Relaxed point defects in ZnSnO3 (R3c)

Each is one defect in a periodic cell, named by the atoms that it adds and removes. Nearby atoms may have rearranged, and its site needn't be the most stable one. Unless it was free, the lattice is the bulk crystal's, which may come from another functional.

One O vacancy (O47Sn16Zn16, charge +1, atomic moments summing to 0.7 μB), loosely relaxed in r2SCAN:
79
Lattice="-5.27 -9.1279 0 -10.54 0 0 -5.27 -3.0426 -9.3468" pbc="T T T"
Sn -13.172 -7.633 -9.32
Sn -7.902 -7.608 -9.33
Sn -10.542 -3.041 -9.333
Sn -5.281 -3.046 -9.321
O -9.007 -9.118 -8.399
O -11.366 -7.832 -8.353
O -11.575 -4.513 -8.364
O -6.318 -4.547 -8.359
O -14.008 -3.224 -8.355
O -8.742 -3.204 -8.355
O -16.562 -10.543 -8.344
O -14.21 -9.09 -8.334
O -16.665 -7.774 -8.349
O -13.91 -5.999 -8.344
O -8.674 -5.996 -8.347
Zn -18.449 -10.664 -7.728
Zn -15.794 -6.093 -7.704
Zn -10.552 -6.074 -7.717
Zn -13.308 -10.666 -7.568
Sn -15.837 -9.117 -6.984
Sn -13.166 -4.573 -6.986
Sn -7.904 -4.582 -6.995
Sn -10.49 -9.05 -6.927
O -9.526 -10.6 -6.058
O -12.324 -9.325 -6.088
O -7.151 -2.899 -6.069
O -14.78 -10.581 -6
O -17.629 -9.291 -6.03
O -15.058 -7.503 -6.009
O -9.742 -7.457 -5.989
O -12.112 -6.049 -6.032
O -6.864 -6.023 -6.002
O -14.959 -4.732 -6.019
O -9.686 -4.715 -6.006
O -12.425 -2.935 -6.012
Zn -13.175 -7.606 -5.371
Zn -5.27 -3.052 -5.384
Zn -10.545 -3.041 -5.358
Zn -7.866 -7.594 -5.319
Sn -5.263 -6.078 -4.651
Sn -2.632 -1.521 -4.657
Sn -10.529 -6.063 -4.635
Sn -7.903 -1.524 -4.632
O -13.922 -9.01 -3.696
O -8.656 -9.013 -3.691
O -11.576 -7.559 -3.709
O -6.306 -7.543 -3.674
O -14.014 -6.244 -3.679
O -6.03 -4.451 -3.673
O -11.294 -4.444 -3.669
O -8.943 -2.98 -3.677
O -3.683 -2.98 -3.701
O -11.385 -1.683 -3.677
O -6.11 -1.673 -3.694
O -8.745 -6.235 -3.644
Zn -15.81 -9.123 -3.058
Zn -10.531 -9.116 -3.02
Zn -13.18 -4.549 -3.039
Zn -7.911 -4.543 -3.031
Sn -13.164 -7.609 -2.323
Sn -7.905 -7.609 -2.303
Sn -10.537 -3.037 -2.304
Sn -5.273 -3.028 -2.327
O -14.968 -7.76 -1.354
O -4.209 -4.482 -1.367
O -12.142 -9.08 -1.349
O -6.881 -9.083 -1.344
O -9.705 -7.772 -1.349
O -12.424 -5.985 -1.33
O -9.491 -4.518 -1.343
O -12.326 -3.211 -1.342
O -7.053 -3.235 -1.341
O -9.785 -1.407 -1.325
O -4.516 -1.41 -1.346
O -7.12 -6.058 -1.238
Zn -5.213 -6.043 -0.778
Zn -10.54 -6.087 -0.7
Zn -7.895 -1.535 -0.688
Zn -2.638 -1.531 -0.703

One Zn vacancy (O48Sn16Zn15, charge -1, atomic moments summing to 0.9 μB), loosely relaxed in r2SCAN:
79
Lattice="-5.27 -9.1279 0 -10.54 0 0 -5.27 -3.0426 -9.3468" pbc="T T T"
Sn -13.165 -7.617 -9.335
Sn -7.901 -7.586 -9.334
Sn -10.558 -3.049 -9.335
Sn -5.271 -3.044 -9.331
O -16.595 -10.529 -8.356
O -11.295 -10.517 -8.389
O -14.203 -9.095 -8.351
O -8.943 -9.058 -8.387
O -13.92 -5.981 -8.388
O -6.32 -4.516 -8.384
O -14.005 -3.21 -8.382
O -8.772 -3.213 -8.386
O -11.388 -7.767 -8.342
O -16.643 -7.748 -8.346
O -8.655 -5.973 -8.338
O -11.579 -4.507 -8.338
Zn -13.167 -10.683 -7.677
Zn -18.476 -10.643 -7.674
Zn -15.793 -6.06 -7.672
Zn -10.539 -6.081 -7.716
Sn -15.81 -9.127 -6.994
Sn -10.545 -9.135 -6.993
Sn -13.189 -4.56 -6.988
Sn -7.895 -4.546 -6.988
O -9.39 -10.546 -6.131
O -14.976 -4.848 -6.123
O -7.253 -2.862 -6.121
O -14.793 -10.572 -5.996
O -17.581 -9.298 -5.995
O -12.316 -9.268 -6.005
O -15.079 -7.519 -5.988
O -9.783 -7.499 -6.017
O -12.144 -6.04 -6.017
O -6.896 -6.029 -6.01
O -9.7 -4.726 -6.016
O -12.41 -2.954 -6.005
Zn -13.199 -7.605 -5.36
Zn -7.9 -7.62 -5.363
Zn -10.529 -3.031 -5.357
Sn -10.543 -6.086 -4.665
Sn -5.286 -6.009 -4.662
Sn -7.833 -1.553 -4.67
Sn -2.69 -1.574 -4.656
O -13.911 -9.033 -3.693
O -8.656 -9.026 -3.691
O -11.573 -7.535 -3.663
O -6.305 -7.535 -3.694
O -14.031 -6.25 -3.685
O -8.768 -6.259 -3.666
O -11.283 -4.46 -3.669
O -8.939 -2.984 -3.689
O -11.403 -1.689 -3.688
O -6.076 -4.52 -3.578
O -3.588 -2.998 -3.574
O -6.15 -1.606 -3.579
Zn -15.807 -9.126 -3.107
Zn -10.528 -9.098 -3.009
Zn -13.158 -4.593 -3.01
Zn -7.942 -4.571 -3.01
Sn -5.274 -3.041 -2.403
Sn -13.189 -7.612 -2.325
Sn -7.894 -7.616 -2.326
Sn -10.539 -3.029 -2.324
O -6.87 -9.081 -1.353
O -14.973 -7.769 -1.353
O -9.699 -7.774 -1.351
O -9.503 -4.515 -1.353
O -9.781 -1.408 -1.353
O -12.166 -9.05 -1.309
O -12.423 -5.971 -1.349
O -7.161 -6.008 -1.312
O -4.237 -4.495 -1.338
O -12.296 -3.197 -1.309
O -7.045 -3.215 -1.334
O -4.535 -1.425 -1.334
Zn -10.541 -6.087 -0.704
Zn -5.263 -6.073 -0.706
Zn -7.897 -1.536 -0.71
Zn -2.654 -1.52 -0.708

One Sn vacancy (O48Sn15Zn16, charge -4), loosely relaxed in r2SCAN:
79
Lattice="-5.27 -9.1279 0 -10.54 0 0 -5.27 -3.0426 -9.3468" pbc="T T T"
O -16.564 -10.548 -8.38
O -14.202 -9.072 -8.379
O -16.663 -7.765 -8.377
O -11.3 -10.386 -8.333
O -8.91 -9.039 -8.315
O -11.435 -7.696 -8.292
O -8.7 -6.057 -8.29
O -13.909 -6.018 -8.316
O -6.434 -4.598 -8.329
O -11.483 -4.505 -8.288
O -13.883 -3.276 -8.329
O -8.795 -3.201 -8.317
Zn -18.523 -10.692 -7.855
Zn -13.097 -10.699 -7.854
Zn -15.804 -5.996 -7.854
Zn -10.541 -6.088 -7.71
Sn -15.81 -9.13 -7.025
Sn -10.561 -9.128 -6.992
Sn -7.897 -4.584 -6.99
Sn -13.163 -4.549 -6.99
O -14.77 -10.577 -6.043
O -9.491 -10.595 -6.003
O -17.586 -9.309 -6.045
O -15.076 -7.504 -6.044
O -9.794 -7.511 -5.996
O -12.148 -6.02 -5.995
O -14.972 -4.744 -6.005
O -9.681 -4.729 -5.996
O -7.162 -2.922 -6.006
O -12.308 -9.244 -5.927
O -6.927 -6.037 -5.922
O -12.39 -2.981 -5.925
Zn -13.214 -7.595 -5.383
Zn -7.897 -7.65 -5.389
Zn -10.508 -3.016 -5.385
Zn -5.272 -3.045 -5.425
Sn -13.187 -10.633 -4.66
Sn -10.54 -6.086 -4.671
Sn -5.28 -6.106 -4.66
Sn -13.155 -1.521 -4.661
O -8.699 -8.989 -3.769
O -13.976 -6.228 -3.766
O -8.944 -3.039 -3.766
O -13.929 -9.023 -3.687
O -6.297 -7.555 -3.686
O -11.531 -7.546 -3.664
O -8.782 -6.215 -3.664
O -11.307 -4.497 -3.663
O -6.006 -4.448 -3.673
O -3.684 -2.978 -3.671
O -11.39 -1.683 -3.686
O -6.119 -1.703 -3.671
Zn -10.537 -9.161 -3.032
Zn -13.202 -4.55 -3.035
Zn -7.879 -4.548 -3.034
Zn -15.811 -9.129 -2.532
Sn -13.142 -7.599 -2.36
Sn -7.931 -7.582 -2.362
Sn -10.547 -3.077 -2.359
Sn -5.271 -3.044 -2.274
O -12.102 -9.094 -1.376
O -6.952 -8.979 -1.428
O -14.84 -7.75 -1.423
O -9.718 -7.766 -1.361
O -12.406 -5.959 -1.361
O -7.153 -5.935 -1.378
O -9.502 -4.536 -1.358
O -12.365 -3.229 -1.375
O -9.831 -1.531 -1.422
O -4.294 -4.573 -1.33
O -7.083 -3.128 -1.331
O -4.433 -1.434 -1.33
Zn -10.542 -6.089 -0.685
Zn -5.321 -6.386 -0.613
Zn -2.342 -1.416 -0.61
Zn -8.14 -1.324 -0.61
Sn -2.671 -4.557 -0.008
Sn -7.881 -4.539 -0.009
Sn -5.259 -0.037 -0.009

One Sn vacancy (O48Sn15Zn16, charge -3, atomic moments summing to 0.9 μB), loosely relaxed in r2SCAN:
79
Lattice="-5.27 -9.1279 0 -10.54 0 0 -5.27 -3.0426 -9.3468" pbc="T T T"
O -16.561 -10.551 -8.375
O -14.201 -9.068 -8.376
O -16.669 -7.77 -8.374
O -11.309 -10.386 -8.341
O -8.919 -9.05 -8.328
O -11.422 -7.7 -8.296
O -13.909 -6.002 -8.324
O -8.689 -6.038 -8.293
O -6.43 -4.636 -8.347
O -11.495 -4.502 -8.285
O -13.87 -3.261 -8.333
O -8.776 -3.209 -8.331
Zn -18.502 -10.676 -7.824
Zn -13.11 -10.69 -7.848
Zn -15.795 -6.034 -7.824
Zn -10.538 -6.084 -7.693
Sn -15.806 -9.131 -7.021
Sn -10.559 -9.127 -6.986
Sn -13.163 -4.555 -6.976
Sn -7.904 -4.575 -6.975
O -14.765 -10.584 -6.047
O -9.49 -10.597 -6.008
O -17.589 -9.309 -6.047
O -15.075 -7.496 -6.048
O -9.792 -7.504 -6.002
O -12.141 -6.024 -5.997
O -14.975 -4.739 -6.012
O -9.688 -4.731 -5.999
O -7.153 -2.92 -6.017
O -12.309 -9.245 -5.928
O -6.921 -6.032 -5.932
O -12.393 -2.974 -5.924
Zn -13.212 -7.593 -5.387
Zn -7.897 -7.645 -5.393
Zn -10.508 -3.018 -5.386
Zn -5.268 -3.041 -5.4
Sn -13.186 -10.633 -4.659
Sn -10.539 -6.087 -4.661
Sn -5.279 -6.104 -4.656
Sn -13.159 -1.515 -4.654
O -8.698 -8.982 -3.768
O -13.975 -6.232 -3.764
O -8.948 -3.038 -3.766
O -13.947 -9.027 -3.681
O -11.534 -7.551 -3.665
O -6.289 -7.561 -3.684
O -8.775 -6.212 -3.664
O -11.31 -4.487 -3.667
O -6.004 -4.447 -3.674
O -3.682 -2.974 -3.667
O -11.383 -1.66 -3.676
O -6.121 -1.704 -3.67
Zn -10.535 -9.162 -3.032
Zn -13.205 -4.551 -3.035
Zn -7.877 -4.543 -3.031
Zn -15.818 -9.136 -2.582
Sn -13.142 -7.604 -2.363
Sn -7.929 -7.579 -2.36
Sn -10.547 -3.08 -2.353
Sn -5.272 -3.045 -2.269
O -12.114 -9.093 -1.366
O -6.938 -8.987 -1.44
O -14.866 -7.771 -1.439
O -9.715 -7.767 -1.357
O -12.415 -5.969 -1.358
O -7.15 -5.938 -1.373
O -9.504 -4.532 -1.351
O -12.362 -3.226 -1.369
O -9.837 -1.514 -1.428
O -4.293 -4.58 -1.331
O -7.089 -3.128 -1.331
O -4.437 -1.432 -1.329
Zn -10.543 -6.089 -0.687
Zn -5.318 -6.378 -0.621
Zn -2.368 -1.414 -0.631
Zn -8.137 -1.339 -0.622
Sn -2.672 -4.558 -0.008
Sn -7.878 -4.539 -0.005
Sn -5.258 -0.036 -0.007

One interstitial O atom (O49Sn16Zn16, charge -2), loosely relaxed in r2SCAN:
81
Lattice="-5.27 -9.1279 0 -10.54 0 0 -5.27 -3.0426 -9.3468" pbc="T T T"
Sn -18.392 -7.636 -9.333
Sn -10.536 -3.083 -9.289
Sn -5.275 -3.043 -9.309
O -16.525 -10.537 -8.384
O -14.187 -9.086 -8.377
O -8.921 -9.103 -8.361
O -11.372 -7.742 -8.386
O -13.881 -5.975 -8.357
O -6.315 -4.516 -8.357
O -11.283 -10.528 -8.339
O -16.614 -7.764 -8.338
O -14.07 -3.189 -8.273
O -8.735 -3.197 -8.319
Zn -10.487 -6.005 -8.225
O -11.652 -4.412 -8.189
O -8.541 -6.211 -8.083
Zn -13.159 -10.653 -7.72
Zn -15.777 -6.072 -7.736
Zn -18.41 -10.661 -7.618
Sn -15.783 -9.134 -7.003
Sn -10.538 -9.089 -7.014
Sn -7.906 -4.587 -6.995
Sn -13.19 -4.547 -6.903
O -17.571 -9.349 -6.075
O -15.046 -4.817 -6.128
O -14.754 -10.588 -6.01
O -9.544 -10.539 -5.951
O -12.333 -9.281 -6.035
O -15.054 -7.528 -5.993
O -9.854 -7.479 -6.026
O -9.667 -4.647 -5.971
O -7.127 -2.951 -6.011
O -12.451 -2.87 -5.977
O -12.221 -5.984 -5.87
O -6.889 -6.018 -5.921
Zn -7.918 -7.63 -5.656
Zn -5.246 -3.08 -5.413
Zn -10.577 -2.995 -5.356
Zn -13.175 -7.61 -5.344
Sn -10.505 -6.051 -4.701
Sn -7.877 -1.527 -4.668
Sn -5.253 -6.078 -4.638
Sn -2.729 -1.515 -4.499
O -8.51 -8.636 -4.031
O -3.696 -3.349 -4.012
O -13.89 -9.048 -3.655
O -11.52 -7.549 -3.662
O -14.007 -6.336 -3.656
O -11.272 -4.441 -3.661
O -5.997 -4.449 -3.652
O -8.941 -2.937 -3.66
O -6.12 -1.649 -3.668
O -6.156 -7.496 -3.558
O -8.81 -6.087 -3.556
O -11.393 -1.671 -3.65
Zn -10.363 -9.077 -3.232
Zn -13.141 -4.66 -3.085
Zn -15.777 -9.131 -3.012
Zn -7.846 -4.468 -3.042
O -3.73 -1.376 -2.639
Sn -7.867 -7.546 -2.407
Sn -5.117 -2.966 -2.361
Sn -13.107 -7.664 -2.298
Sn -10.528 -3.051 -2.306
O -9.644 -7.893 -1.379
O -4.16 -4.542 -1.379
O -7.035 -3.233 -1.393
O -12.118 -9.138 -1.292
O -6.846 -9.018 -1.35
O -14.885 -7.798 -1.293
O -12.357 -6.019 -1.333
O -7.127 -6.001 -1.303
O -9.529 -4.502 -1.286
O -12.31 -3.206 -1.32
O -9.781 -1.429 -1.305
Zn -2.701 -1.474 -0.931
Zn -5.226 -6.102 -0.757
Zn -10.468 -6.165 -0.729
O -4.71 -1.925 -0.578
Zn -7.888 -1.572 -0.643
Sn -7.89 -4.562 -0.007

One interstitial O atom (O49Sn16Zn16, charge -1, atomic moments summing to 0.9 μB), loosely relaxed in r2SCAN:
81
Lattice="-5.27 -9.1279 0 -10.54 0 0 -5.27 -3.0426 -9.3468" pbc="T T T"
Sn -18.403 -7.636 -9.337
Sn -10.535 -3.061 -9.309
Sn -15.79 -3.036 -9.309
O -16.536 -10.542 -8.372
O -14.183 -9.089 -8.365
O -16.617 -7.776 -8.351
O -11.366 -7.749 -8.385
O -13.89 -5.976 -8.365
O -6.301 -4.509 -8.359
O -8.718 -3.222 -8.371
O -11.272 -10.529 -8.335
O -8.91 -9.094 -8.345
O -14.035 -3.197 -8.3
O -8.547 -6.149 -8.154
Zn -10.487 -6.015 -8.164
O -11.618 -4.424 -8.231
Zn -13.153 -10.663 -7.719
Zn -15.784 -6.08 -7.729
Zn -18.415 -10.661 -7.62
Sn -15.783 -9.136 -6.999
Sn -10.527 -9.095 -7.002
Sn -7.893 -4.585 -6.988
Sn -13.178 -4.564 -6.938
O -15.011 -4.788 -6.085
O -14.749 -10.6 -6.023
O -9.527 -10.56 -5.961
O -17.563 -9.349 -6.047
O -12.317 -9.283 -6.017
O -15.048 -7.519 -6.009
O -9.804 -7.488 -6.019
O -6.867 -6.034 -5.964
O -9.663 -4.661 -5.993
O -12.449 -2.909 -5.978
O -7.131 -2.942 -6.022
O -12.186 -6.009 -5.935
Zn -7.89 -7.64 -5.573
Zn -13.17 -7.606 -5.355
Zn -5.248 -3.074 -5.417
Zn -10.568 -3.009 -5.369
Sn -10.508 -6.056 -4.712
Sn -7.882 -1.529 -4.664
Sn -15.796 -6.091 -4.644
Sn -2.696 -1.539 -4.544
O -8.565 -8.745 -3.966
O -3.697 -3.238 -3.882
O -13.9 -9.045 -3.66
O -11.546 -7.53 -3.68
O -14.011 -6.31 -3.671
O -6.014 -4.461 -3.675
O -11.27 -4.445 -3.672
O -8.943 -2.951 -3.667
O -11.401 -1.675 -3.651
O -6.107 -1.675 -3.669
O -6.217 -7.53 -3.615
O -8.782 -6.156 -3.613
Zn -10.48 -9.071 -3.17
Zn -13.135 -4.644 -3.059
Zn -7.877 -4.509 -3.05
Zn -15.784 -9.131 -3.006
O -3.734 -1.172 -2.49
Sn -7.876 -7.566 -2.367
Sn -5.186 -3.023 -2.355
Sn -13.129 -7.645 -2.309
Sn -10.534 -3.048 -2.307
O -9.661 -7.838 -1.361
O -4.18 -4.553 -1.374
O -7.052 -3.239 -1.391
O -12.093 -9.132 -1.343
O -6.82 -9.007 -1.34
O -14.892 -7.785 -1.303
O -12.373 -6.005 -1.348
O -7.132 -5.992 -1.319
O -9.518 -4.506 -1.31
O -12.32 -3.2 -1.324
O -9.774 -1.42 -1.322
Zn -2.64 -1.467 -0.786
Zn -10.491 -6.128 -0.716
Zn -5.241 -6.102 -0.732
O -4.71 -1.92 -0.67
Zn -7.886 -1.565 -0.68
Sn -7.893 -4.569 -0.003

One interstitial Zn atom (O48Sn16Zn17, charge +2), loosely relaxed in r2SCAN:
81
Lattice="-5.27 -9.1279 0 -10.54 0 0 -5.27 -3.0426 -9.3468" pbc="T T T"
Sn -21.064 -12.151 -9.34
Sn -15.799 -12.157 -9.338
O -16.57 -10.528 -8.381
O -14.194 -9.075 -8.399
O -16.638 -7.781 -8.415
O -8.666 -5.956 -8.397
O -13.9 -5.941 -8.413
O -11.552 -4.512 -8.38
O -6.317 -4.494 -8.408
O -13.999 -3.178 -8.391
O -8.732 -3.177 -8.383
O -11.247 -10.576 -8.221
O -8.911 -9.001 -8.231
O -11.435 -7.764 -8.229
Zn -15.797 -6.076 -7.996
Zn -18.436 -10.642 -7.706
Zn -13.178 -10.629 -7.703
Zn -10.52 -6.068 -7.693
Sn -15.797 -9.137 -7.037
Sn -13.144 -4.535 -7.032
Sn -7.915 -4.539 -7.034
Sn -10.533 -9.114 -6.81
O -14.986 -7.503 -6.121
O -6.922 -6.067 -6.112
O -14.966 -4.644 -6.115
O -14.753 -10.583 -6.042
O -9.458 -10.582 -5.979
O -17.537 -9.26 -5.979
O -12.342 -9.301 -5.975
O -9.796 -7.447 -5.98
O -12.17 -5.982 -5.974
O -9.691 -4.718 -6.035
O -7.152 -2.971 -5.975
O -12.409 -2.909 -6.038
Zn -13.143 -7.6 -5.389
Zn -7.929 -7.619 -5.399
Zn -10.527 -3.025 -5.406
Zn -5.263 -2.996 -5.398
Sn -15.805 -6.069 -4.967
Sn -10.53 -6.043 -4.643
Sn -13.14 -1.521 -4.649
Sn -7.917 -1.518 -4.648
O -13.933 -8.983 -3.681
O -8.624 -8.985 -3.711
O -11.578 -7.533 -3.7
O -8.716 -6.227 -3.68
O -11.268 -4.426 -3.682
O -8.95 -2.963 -3.687
O -3.665 -2.994 -3.683
O -11.372 -1.687 -3.682
O -6.1 -1.686 -3.707
O -6.193 -7.44 -3.632
O -14.13 -6.207 -3.65
O -5.977 -4.562 -3.645
Zn -15.816 -9.147 -3.086
Zn -13.128 -4.547 -3.095
Zn -7.913 -4.512 -3.108
Zn -10.52 -9.113 -3.041
Zn -5.239 -6.065 -2.403
Sn -13.132 -7.62 -2.319
Sn -7.925 -7.599 -2.322
Sn -10.528 -3.027 -2.316
Sn -5.251 -2.991 -2.326
O -12.12 -9.09 -1.366
O -6.83 -9.036 -1.378
O -9.709 -7.751 -1.371
O -12.444 -5.948 -1.381
O -9.47 -4.505 -1.371
O -12.337 -3.203 -1.367
O -7.041 -3.229 -1.383
O -9.777 -1.375 -1.365
O -4.488 -1.374 -1.374
O -14.936 -7.637 -1.286
O -7.037 -6.034 -1.285
O -4.329 -4.544 -1.301
Zn -10.548 -6.061 -0.728
Zn -7.889 -1.531 -0.72
Zn -2.61 -1.492 -0.724
Zn -5.267 -6.076 -0.108
Sn -7.89 -4.557 0
Sn -2.634 -4.547 0.001

One interstitial Sn atom (O48Sn17Zn16, charge +4), loosely relaxed in r2SCAN:
81
Lattice="-5.27 -9.1279 0 -10.54 0 0 -5.27 -3.0426 -9.3468" pbc="T T T"
Sn -13.222 -7.611 -9.251
Sn -15.79 -12.129 -9.247
Sn -18.419 -7.646 -9.248
O -11.258 -10.653 -8.302
O -16.54 -10.523 -8.304
O -14.237 -9.063 -8.305
O -8.953 -9.121 -8.275
O -16.654 -7.799 -8.301
O -11.392 -7.783 -8.341
O -8.648 -5.974 -8.34
O -13.958 -5.941 -8.275
O -11.579 -4.504 -8.339
O -6.222 -4.428 -8.299
O -14.137 -3.179 -8.298
O -8.706 -3.194 -8.27
Zn -18.388 -10.659 -7.754
Zn -13.194 -10.593 -7.76
Zn -15.841 -6.135 -7.75
Zn -10.542 -6.09 -7.63
Zn -5.274 -3.043 -7.184
Sn -10.549 -9.077 -6.954
Sn -13.124 -4.581 -6.953
Sn -7.944 -4.601 -6.953
Sn -15.81 -9.13 -6.941
O -14.777 -10.624 -5.993
O -12.33 -9.366 -6.007
O -17.624 -9.278 -5.996
O -15.03 -7.486 -5.995
O -9.781 -7.481 -5.996
O -12.128 -6.046 -5.994
O -6.806 -5.998 -6.005
O -9.712 -4.734 -5.996
O -12.48 -2.897 -6.006
O -9.659 -10.685 -5.869
O -14.963 -4.554 -5.867
O -6.999 -3.025 -5.867
Zn -13.137 -7.628 -5.358
Zn -7.905 -7.567 -5.36
Zn -10.572 -3.065 -5.36
Sn -5.267 -3.045 -4.73
Sn -18.383 -10.593 -4.611
Sn -13.254 -10.627 -4.611
Sn -15.79 -6.17 -4.609
Sn -10.54 -6.088 -4.607
O -13.919 -8.969 -3.69
O -8.698 -9.023 -3.674
O -11.569 -7.576 -3.674
O -6.35 -7.576 -3.69
O -14.003 -6.213 -3.672
O -8.734 -6.236 -3.675
O -11.312 -4.448 -3.677
O -8.914 -3.024 -3.672
O -11.345 -1.716 -3.688
O -5.948 -4.493 -3.496
O -3.67 -2.906 -3.494
O -6.185 -1.73 -3.494
Zn -15.806 -9.13 -3.268
Zn -10.535 -9.103 -2.937
Zn -13.152 -4.581 -2.936
Zn -7.927 -4.577 -2.94
Sn -13.14 -7.581 -2.312
Sn -7.944 -7.593 -2.312
Sn -10.534 -3.087 -2.313
Sn -5.271 -3.045 -1.877
O -6.942 -9.13 -1.421
O -14.976 -7.687 -1.428
O -9.707 -1.447 -1.425
O -12.149 -9.044 -1.277
O -9.7 -7.775 -1.304
O -12.421 -5.971 -1.304
O -7.174 -6 -1.282
O -9.501 -4.516 -1.305
O -12.299 -3.218 -1.282
O -4.189 -4.557 -1.239
O -7.124 -3.221 -1.24
O -4.498 -1.35 -1.238
Zn -10.54 -6.088 -0.684
Zn -5.301 -6.08 -0.657
Zn -2.624 -1.559 -0.654
Zn -7.884 -1.495 -0.654
Sn -15.81 -9.131 -0.333

One interstitial Sn atom (O48Sn17Zn16, charge +2), loosely relaxed in r2SCAN:
81
Lattice="-5.27 -9.1279 0 -10.54 0 0 -5.27 -3.0426 -9.3468" pbc="T T T"
Sn -15.793 -12.124 -9.246
Sn -18.412 -7.649 -9.247
Sn -13.226 -7.616 -9.247
O -8.656 -5.97 -8.35
O -11.262 -10.651 -8.307
O -16.549 -10.514 -8.31
O -14.239 -9.075 -8.311
O -8.947 -9.123 -8.284
O -16.64 -7.797 -8.31
O -11.387 -7.775 -8.346
O -13.967 -5.947 -8.281
O -11.581 -4.51 -8.347
O -6.217 -4.428 -8.304
O -14.134 -3.178 -8.3
O -8.707 -3.188 -8.283
Zn -18.391 -10.659 -7.732
Zn -13.19 -10.597 -7.74
Zn -15.848 -6.128 -7.733
Zn -10.543 -6.086 -7.631
Zn -5.271 -3.036 -7.173
Sn -13.126 -4.586 -6.951
Sn -7.949 -4.598 -6.951
Sn -15.81 -9.13 -6.939
Sn -10.545 -9.073 -6.95
O -14.779 -10.63 -6.001
O -12.341 -9.358 -6.016
O -17.626 -9.272 -6
O -15.022 -7.488 -6.001
O -9.769 -7.467 -6.001
O -12.123 -6.058 -5.999
O -6.806 -6.011 -6.017
O -9.73 -4.733 -6.003
O -12.468 -2.892 -6.02
O -9.649 -10.669 -5.869
O -14.953 -4.57 -5.865
O -7.013 -3.025 -5.871
Zn -13.137 -7.631 -5.359
Zn -7.902 -7.564 -5.357
Zn -10.576 -3.064 -5.363
Sn -5.268 -3.042 -4.723
Sn -18.384 -10.591 -4.608
Sn -15.787 -6.168 -4.608
Sn -10.538 -6.087 -4.605
Sn -7.985 -1.501 -4.609
O -13.927 -8.963 -3.694
O -8.702 -9.009 -3.674
O -11.563 -7.586 -3.677
O -6.353 -7.581 -3.694
O -13.988 -6.217 -3.673
O -8.728 -6.226 -3.675
O -11.322 -4.448 -3.678
O -8.925 -3.034 -3.677
O -11.335 -1.715 -3.694
O -5.953 -4.501 -3.484
O -3.658 -2.905 -3.484
O -6.194 -1.72 -3.48
Zn -15.809 -9.127 -3.258
Zn -10.534 -9.113 -2.932
Zn -13.16 -4.576 -2.934
Zn -7.921 -4.569 -2.936
Sn -13.138 -7.584 -2.311
Sn -7.944 -7.591 -2.311
Sn -10.534 -3.089 -2.313
Sn -5.272 -3.049 -1.851
O -6.942 -9.139 -1.435
O -14.981 -7.686 -1.436
O -9.695 -1.448 -1.438
O -12.154 -9.043 -1.271
O -9.708 -7.768 -1.312
O -12.409 -5.97 -1.315
O -7.172 -6.006 -1.274
O -9.502 -4.526 -1.313
O -12.297 -3.213 -1.277
O -4.178 -4.577 -1.239
O -7.144 -3.225 -1.238
O -4.494 -1.335 -1.239
Zn -10.541 -6.087 -0.678
Zn -5.301 -6.086 -0.648
Zn -2.628 -1.554 -0.647
Zn -7.884 -1.497 -0.644
Sn -15.81 -9.137 -0.334

One interstitial Sn atom (O48Sn17Zn16, charge +3, atomic moments summing to 0.8 μB), loosely relaxed in r2SCAN:
81
Lattice="-5.27 -9.1279 0 -10.54 0 0 -5.27 -3.0426 -9.3468" pbc="T T T"
Sn -15.79 -12.128 -9.246
Sn -18.417 -7.648 -9.247
Sn -13.224 -7.612 -9.248
O -11.264 -10.649 -8.311
O -16.542 -10.519 -8.307
O -14.239 -9.067 -8.308
O -8.949 -9.123 -8.28
O -16.648 -7.8 -8.307
O -11.389 -7.776 -8.347
O -8.653 -5.974 -8.349
O -13.963 -5.944 -8.279
O -11.579 -4.507 -8.347
O -6.219 -4.43 -8.307
O -14.131 -3.177 -8.305
O -8.706 -3.191 -8.278
Zn -18.386 -10.657 -7.741
Zn -13.195 -10.594 -7.746
Zn -15.845 -6.133 -7.741
Zn -10.542 -6.087 -7.629
Zn -5.271 -3.038 -7.186
Sn -10.549 -9.073 -6.959
Sn -13.122 -4.583 -6.959
Sn -7.948 -4.602 -6.959
Sn -15.809 -9.13 -6.937
O -14.775 -10.628 -5.998
O -12.336 -9.362 -6.013
O -17.627 -9.277 -5.999
O -15.026 -7.484 -5.999
O -9.775 -7.474 -6
O -12.126 -6.052 -5.997
O -6.806 -6.004 -6.012
O -9.721 -4.734 -6
O -12.474 -2.894 -6.015
O -9.656 -10.68 -5.873
O -14.958 -4.558 -5.87
O -7.002 -3.025 -5.873
Zn -13.137 -7.629 -5.356
Zn -7.902 -7.566 -5.355
Zn -10.573 -3.064 -5.358
Sn -5.268 -3.044 -4.707
Sn -18.38 -10.593 -4.606
Sn -13.256 -10.625 -4.607
Sn -15.789 -6.171 -4.607
Sn -10.54 -6.087 -4.604
O -13.924 -8.965 -3.692
O -8.7 -9.015 -3.675
O -11.568 -7.581 -3.674
O -6.352 -7.579 -3.691
O -13.995 -6.214 -3.673
O -8.731 -6.233 -3.674
O -11.315 -4.446 -3.676
O -8.919 -3.03 -3.676
O -11.338 -1.714 -3.69
O -5.954 -4.505 -3.484
O -3.657 -2.905 -3.484
O -6.195 -1.719 -3.482
Zn -15.807 -9.128 -3.252
Zn -10.534 -9.105 -2.931
Zn -13.152 -4.58 -2.933
Zn -7.928 -4.575 -2.935
Sn -13.142 -7.584 -2.31
Sn -7.942 -7.594 -2.309
Sn -10.534 -3.085 -2.31
Sn -5.272 -3.046 -1.87
O -6.941 -9.135 -1.428
O -14.979 -7.688 -1.431
O -9.701 -1.447 -1.431
O -12.151 -9.045 -1.274
O -9.705 -7.771 -1.308
O -12.415 -5.97 -1.31
O -7.172 -6.001 -1.278
O -9.502 -4.521 -1.309
O -12.3 -3.216 -1.279
O -4.186 -4.568 -1.242
O -7.133 -3.223 -1.242
O -4.497 -1.344 -1.243
Zn -10.542 -6.087 -0.68
Zn -5.301 -6.085 -0.653
Zn -2.627 -1.556 -0.65
Zn -7.883 -1.497 -0.649
Sn -15.811 -9.134 -0.333
